Relaxed surfaces of SnTe (R3m)

Miller indices refer to the conventional cell with roughly a = 4.5 Å, c = 11.1 Å. A slab's termination, or an adsorbate's site, needn't be the most stable one. Unless it was free, the lattice is the bulk crystal's, which may come from another functional.

A (01-12) slab (5 Sn and 5 Te atoms), relaxed in r2SCAN+rVV10 with the first 2 atoms held:
10
Lattice="4.4691 0 0 0 4.5046 0 0 0 27.0639" pbc="T T F"
Te 0 4.437 13.485
Sn 2.235 2.319 13.579
Te 0 4.369 7.259
Sn 2.235 2.359 7.36
Sn 0 0.013 10.269
Te 2.235 2.133 10.348
Te 2.235 2.167 16.744
Sn 0 0.044 16.756
Sn 2.235 2.418 19.729
Te 0 4.418 19.784

A (11-29) slab (15 Sn and 15 Te atoms), relaxed in r2SCAN+rVV10 with the first 14 atoms held:
30
Lattice="7.7407 0 0 -1.2901 7.6533 0 0 0 29.7687" pbc="T T F"
Sn 5.16 7.454 11.452
Te 0 2.57 11.848
Sn 1.29 5.497 12.53
Te 3.87 0.613 12.926
Sn 5.16 3.54 13.609
Te 6.451 6.309 14.004
Sn 1.29 1.582 14.687
Te 2.58 4.351 15.082
Sn 3.87 7.278 15.765
Te 6.451 2.394 16.16
Sn 0 5.321 16.843
Te 2.58 0.437 17.238
Sn 3.87 3.364 17.921
Te 5.16 6.133 18.316
Sn 7.736 0.022 7.304
Te 1.233 2.605 7.579
Sn 2.661 5.694 8.324
Te 5.209 0.752 8.638
Sn 6.658 3.564 9.233
Te 0.113 6.441 9.666
Sn 2.573 1.817 10.252
Te 3.825 4.546 10.752
Sn 0.096 1.404 19.09
Te 1.332 4.166 19.425
Sn 2.463 7.215 20.183
Te 5.085 2.27 20.515
Sn 6.296 5.399 21.028
Te 1.229 0.306 21.576
Sn 2.783 3.452 21.972
Te 3.886 6.073 22.542
